Relaxed structures from a DFT study of the aqueous equilibrium [YF4(H2O)3]⁻ + F⁻ ⇌ [YF5(H2O)]²⁻ + 2 H2O

They can include metastable forms and fragments. Learned potentials proposed many of the starting structures.

A dissolved species (5 F, 2 H, 1 O and 1 Y atoms, charge -2, singlet), relaxed in B3LYP-D4 in a continuum of water:
9
pbc="F F F"
Y 0.675 -0.143 0.402
F 1.262 -0.954 -1.535
F -0.021 -2.127 0.991
F 2.563 -0.347 1.408
F -0.461 0.725 2.047
F 1.114 1.868 -0.329
O -1.535 0.074 -0.75
H -2.074 0.846 -0.516
H -1.523 0.058 -1.72

A dissolved species (5 F and 1 Y atoms, charge -2, singlet), relaxed in B3LYP-D4 in a continuum of water:
6
pbc="F F F"
Y 0.002 0.001 0
F -1.703 -1.358 0.021
F 0.799 -0.98 1.73
F 0.509 -0.68 -1.966
F -1.321 1.668 0.238
F 1.715 1.349 -0.023

A dissolved species (5 F, 2 H, 1 O and 1 Y atoms, charge -2, singlet), relaxed in B3LYP-D4 in a continuum of water:
9
pbc="F F F"
Y 0.365 0.681 -0.186
F -0.396 1.679 1.602
F -1.553 1.007 -1.169
F 1.99 -0.165 0.995
F 1.013 -0.522 -1.889
F 1.366 2.446 -0.895
O -0.825 -1.354 0.651
H -1.645 -1.593 0.189
H -0.315 -2.178 0.702

A dissolved species (5 F, 2 H, 1 O and 1 Y atoms, charge -2, singlet), relaxed in B3LYP-D4 in a continuum of water:
9
pbc="F F F"
Y -0.54 -0.356 0.463
F -0.77 -2.035 -0.914
F -1.971 -1.129 1.869
F -0.135 1.418 1.673
F 1.247 -1.3 1.278
F -1.913 0.808 -0.765
O 1.149 0.535 -1.157
H 2.029 0.724 -0.794
H 0.903 1.334 -1.651

A dissolved species (5 F, 2 H, 1 O and 1 Y atoms, charge -2, singlet), relaxed in B3LYP-D4 in a continuum of water:
9
pbc="F F F"
Y 0.357 0.444 0.561
F 0.781 -1.298 1.809
F -0.182 2.036 -0.836
F 2.089 -0.036 -0.67
F -1.666 0.496 1.37
F 1.311 1.807 1.92
O -0.726 -1.152 -1.031
H -0.297 -1.268 -1.893
H -1.667 -1.027 -1.229

A dissolved species (5 F, 2 H, 1 O and 1 Y atoms, charge -2, singlet), relaxed in B3LYP-D4 in a continuum of water:
9
pbc="F F F"
Y -0.395 0.363 -0.594
F 1.448 -0.179 -1.633
F -1.14 -1.662 -0.895
F 0.606 2.11 0.24
F -2.129 0.787 0.665
F -1.258 1.279 -2.336
O 0.618 -0.721 1.426
H 0.828 -1.665 1.346
H 1.423 -0.313 1.782

A dissolved species (5 F, 4 H, 2 O and 1 Y atoms, charge -2, singlet), relaxed in B3LYP-D4 in a continuum of water:
12
pbc="F F F"
Y 0.804 0.388 0.254
F 1.425 1.155 -1.75
F -0.549 2.052 0.535
F 0.545 -0.199 2.398
F 1.488 -1.607 -0.228
F 2.641 1.267 0.924
O -0.845 -0.043 -1.792
O -1.452 -1.079 1.049
H -0.846 -0.961 -2.104
H -0.909 -0.873 1.848
H -2.219 -0.489 1.104
H -0.082 0.388 -2.239

A dissolved species with 12 outer waters (5 F, 26 H, 13 O and 1 Y atoms, charge -2, singlet), relaxed in B3LYP-D4 in a continuum of water:
45
pbc="F F F"
Y 0.942 0.404 -0.413
F -0.121 1.321 1.285
F -0.875 0.771 -1.606
F 2.63 -0.404 0.765
F 1.733 -0.601 -2.181
F 1.96 2.255 -0.842
O -0.031 -1.68 0.336
H -1.021 -1.755 0.422
H 0.254 -2.385 -0.278
O 3.276 -2.984 0.34
H 3.068 -2.035 0.514
H 3.066 -3.439 1.169
O 2.481 -1.001 3.353
H 2.551 -0.796 2.388
H 2.115 -1.898 3.389
O 1.071 4.06 -2.58
H 1.431 3.411 -1.928
H 0.24 3.64 -2.903
O -2.584 -1.218 -2.195
H -1.927 -0.5 -2.041
H -2.053 -2.033 -2.347
O -2.719 -1.719 0.537
H -2.844 -1.513 -0.419
H -2.791 -0.851 1.008
O 1.403 -3.168 -1.717
H 2.056 -3.3 -0.992
H 1.555 -2.227 -1.993
O -1.968 -0.082 4.509
H -1.042 0.247 4.356
H -2.323 0.484 5.21
O -1.269 2.736 -3.32
H -1.217 2.353 -4.208
H -1.149 1.969 -2.704
O 0.491 0.875 3.848
H 1.191 0.184 3.773
H 0.287 1.098 2.909
O 0.545 6.47 -1.4
H 0.738 5.601 -1.836
H 0.917 7.133 -2
O -2.662 0.668 1.895
H -2.543 0.406 2.836
H -1.761 0.96 1.622
O -1.197 -3.643 -2.503
H -0.275 -3.559 -2.165
H -1.63 -4.257 -1.89

A dissolved species with 12 outer waters (5 F, 26 H, 13 O and 1 Y atoms, charge -2, singlet), relaxed in B3LYP-D4 in a continuum of water:
45
pbc="F F F"
Y -0.616 1.386 -0.618
F -1.132 2.439 1.226
F -2.723 1.375 -1.263
F 1.439 1.039 0.055
F -0.179 0.142 -2.42
F 0.013 3.139 -1.685
O -1.104 -0.713 0.59
H -1.973 -1.006 0.215
H -0.482 -1.455 0.367
O -0.057 1.648 3.597
H -0.407 2.029 2.759
H -0.549 0.802 3.67
O 0.527 -2.737 -0.188
H 1.402 -2.267 -0.269
H 0.666 -3.456 0.446
O -3.412 1.484 2.396
H -2.643 1.895 1.943
H -3.018 0.699 2.821
O -2.322 1.056 -3.95
H -2.681 1.263 -3.061
H -1.451 0.683 -3.711
O 2.385 -0.159 -3.093
H 2.78 -0.574 -2.305
H 1.424 -0.108 -2.875
O 2.753 -1.22 -0.354
H 2.275 -0.363 -0.224
H 3.205 -1.36 0.51
O -1.221 -2.333 -2.4
H -0.855 -1.426 -2.515
H -0.672 -2.685 -1.67
O 3.713 -1.325 2.275
H 3.218 -0.492 2.489
H 3.25 -2.024 2.761
O -1.657 -0.621 3.283
H -1.417 -0.765 2.335
H -1.675 -1.499 3.692
O 2.384 2.712 -2.963
H 2.46 1.735 -2.997
H 1.527 2.876 -2.509
O 2.437 1.076 2.531
H 2.124 1.116 1.597
H 1.607 1.231 3.041
O -3.347 -1.247 -0.895
H -3.27 -0.293 -1.121
H -2.728 -1.696 -1.516

A dissolved species with 12 outer waters (5 F, 28 H, 14 O and 1 Y atoms, charge -2, singlet), relaxed in B3LYP-D4 in a continuum of water:
48
pbc="F F F"
Y 0.743 -0.104 -0.581
F 1.38 1.254 -2.258
F -0.871 1.407 -0.38
F 0.566 -0.34 1.648
F 1.797 -1.992 -0.848
F 2.655 0.697 0.144
O -0.356 -0.874 -2.652
O -1.259 -1.689 -0.066
H -0.7 -1.795 -2.694
H -1.061 -2.178 0.763
H -2.024 -1.1 0.158
H 0.141 -0.702 -3.48
O -0.81 4.039 -0.148
H -0.345 4.143 0.71
H -0.901 3.059 -0.239
O 2.83 3.267 0.584
H 2.803 2.279 0.465
H 2.454 3.599 -0.264
O 1.469 3.88 -1.794
H 1.432 2.918 -2.018
H 0.637 4.039 -1.291
O -0.332 1.554 3.242
H 0.036 0.858 2.641
H 0.029 2.403 2.899
O -1.588 -3.32 -2.247
H -1.603 -2.845 -1.384
H -1.039 -4.119 -2.068
O -3.11 0.265 0.426
H -2.356 0.808 0.091
H -3.145 0.488 1.385
O 0.755 3.901 2.184
H 1.007 4.617 2.786
H 1.576 3.681 1.66
O -0.242 -2.712 2.323
H -0.768 -2.738 3.136
H 0.114 -1.788 2.244
O -3.002 1.09 3.084
H -2.032 1.295 3.165
H -3.17 0.408 3.751
O 1.292 0.2 -4.638
H 1.451 0.684 -3.785
H 2.106 -0.301 -4.8
O -0.001 -5.501 -1.541
H 0.442 -5.085 -0.754
H -0.536 -6.223 -1.178
O 1.29 -4.195 0.465
H 1.523 -3.37 -0.038
H 0.725 -3.863 1.192

A dissolved species with 12 outer waters (5 F, 28 H, 14 O and 1 Y atoms, charge -2, singlet), relaxed in B3LYP-D4 in a continuum of water:
48
pbc="F F F"
Y 0.449 -0.859 0.151
F 1.328 -0.673 -1.942
F 0.316 1.306 0.333
F 0.476 -1.331 2.35
F 0.327 -3.013 -0.182
F 2.624 -0.779 0.568
O -1.287 -0.541 -1.666
O -1.829 -0.91 1.079
H -1.901 -1.308 -1.836
H -1.692 -1.012 2.033
H -2.487 -0.167 0.972
H -0.657 -0.546 -2.407
O 2.59 1.53 -2.628
H 3.162 1.317 -3.38
H 2.109 0.687 -2.424
O 3.188 3.445 1.498
H 3.973 4.007 1.571
H 3.461 2.715 0.885
O 1.134 -2.39 -3.943
H 0.686 -1.918 -4.661
H 1.235 -1.721 -3.219
O -3.61 1.082 0.773
H -3.371 1.816 1.391
H -3.381 1.419 -0.125
O 3.012 -2.088 2.878
H 3.154 -1.642 2.015
H 2.042 -1.96 2.956
O -2.846 3.12 2.469
H -1.873 2.923 2.559
H -3.207 3.021 3.363
O -0.216 2.533 2.605
H -0.006 2.102 1.737
H -0.136 1.801 3.26
O -0.482 -4.095 -2.425
H 0.042 -3.566 -3.069
H -0.157 -3.759 -1.548
O -2.795 -2.716 -2.147
H -3.278 -2.67 -2.986
H -2.009 -3.3 -2.327
O 0.002 0.344 4.302
H 0.164 -0.326 3.586
H -0.86 0.108 4.678
O 3.92 1.403 -0.172
H 3.472 0.577 0.141
H 3.531 1.546 -1.064
O -2.726 1.799 -1.749
H -3.387 1.724 -2.453
H -2.201 0.963 -1.799

A dissolved species with 12 outer waters (5 F, 32 H, 16 O and 1 Y atoms, charge -2, singlet), relaxed in B3LYP-D4 in a continuum of water:
54
pbc="F F F"
Y -0.289 0.635 -0.358
F 0.65 1.292 -2.285
F -1.876 2.054 0.06
F 0.047 0.034 1.764
F 0.843 -1.255 -0.745
F 1.056 2.278 0.348
O -1.76 0.104 -2.314
O -2.044 -1.054 0.297
H -1.933 -0.874 -2.387
H -1.806 -1.342 1.193
H -2.901 -0.559 0.39
H -1.187 0.344 -3.061
O 2.638 -0.151 2.408
H 1.675 -0.092 2.202
H 3.068 0.327 1.661
O 2.941 -0.118 -2.074
H 2.41 -0.771 -1.574
H 2.234 0.516 -2.333
O -1.66 5.352 1.539
H -0.961 4.75 1.9
H -1.484 6.21 1.952
O -2.272 -2.534 -2.091
H -1.369 -2.889 -2.286
H -2.243 -2.298 -1.141
O 0.872 -3.317 0.993
H 0.842 -2.533 0.398
H 1.697 -3.195 1.519
O 3.176 -2.796 2.45
H 3.05 -1.809 2.426
H 3.968 -2.963 1.917
O 0.348 -3.184 -2.567
H 0.594 -3.996 -2.068
H 0.596 -2.451 -1.96
O -4.117 0.693 0.372
H -4.433 0.666 -0.558
H -3.36 1.329 0.327
O 0.989 -5.3 -0.851
H 1.907 -5.595 -0.944
H 1.006 -4.632 -0.114
O -4.478 0.776 -2.413
H -3.514 0.588 -2.477
H -4.905 0.02 -2.844
O 0.265 3.648 2.49
H -0.183 2.949 3.019
H 0.594 3.162 1.697
O -0.97 1.462 3.72
H -0.542 1.18 4.543
H -0.598 0.867 3.019
O 3.567 1.364 0.246
H 2.687 1.808 0.289
H 3.495 0.821 -0.572
O 1.303 3.857 -1.906
H 1.3 3.649 -0.952
H 1.069 2.971 -2.266

A dissolved species with 12 outer waters (5 F, 32 H, 16 O and 1 Y atoms, charge -2, singlet), relaxed in B3LYP-D4 in a continuum of water:
54
pbc="F F F"
Y 0.422 0.059 -0.17
F 0.614 1.051 -2.21
F -0.743 1.807 0.361
F 0.957 -0.154 2.01
F 1.205 -1.881 -0.902
F 2.494 0.809 -0.133
O -1.516 -0.395 -1.801
O -1.286 -1.465 0.846
H -1.346 -1.312 -2.144
H -0.903 -1.903 1.646
H -2.116 -1.025 1.158
H -1.137 0.203 -2.471
O 3.616 0.33 2.258
H 2.703 0.075 2.5
H 3.461 0.577 1.32
O 2.048 -0.925 -3.344
H 1.918 -1.465 -2.536
H 1.545 -0.111 -3.11
O 1.24 4.804 -0.523
H 1.652 5.671 -0.648
H 1.537 4.27 -1.303
O 2.013 3.248 -2.654
H 1.434 2.456 -2.525
H 2.902 2.906 -2.4
O 4.625 -0.086 -3.612
H 4.706 0.249 -4.518
H 3.693 -0.424 -3.546
O -0.528 1.001 3.945
H -1.259 1.432 3.438
H 0.047 0.615 3.243
O -1.506 -1.302 5.009
H -2.443 -1.369 4.768
H -1.215 -0.417 4.661
O -0.752 -2.938 -2.42
H -1.375 -3.358 -1.785
H 0.028 -2.695 -1.869
O 0.068 -2.472 3.015
H -0.492 -2.177 3.769
H 0.58 -1.667 2.775
O 4.291 1.947 -1.714
H 4.479 1.268 -2.4
H 3.657 1.501 -1.099
O -4.136 0.03 -1.118
H -3.212 -0.139 -1.43
H -4.681 -0.635 -1.565
O -2.484 2.079 2.306
H -1.843 2.054 1.55
H -3.037 1.284 2.147
O -2.478 -3.674 -0.353
H -2.092 -2.885 0.098
H -3.385 -3.411 -0.572
O -3.677 -0.318 1.52
H -4.313 -0.906 1.952
H -3.981 -0.219 0.58
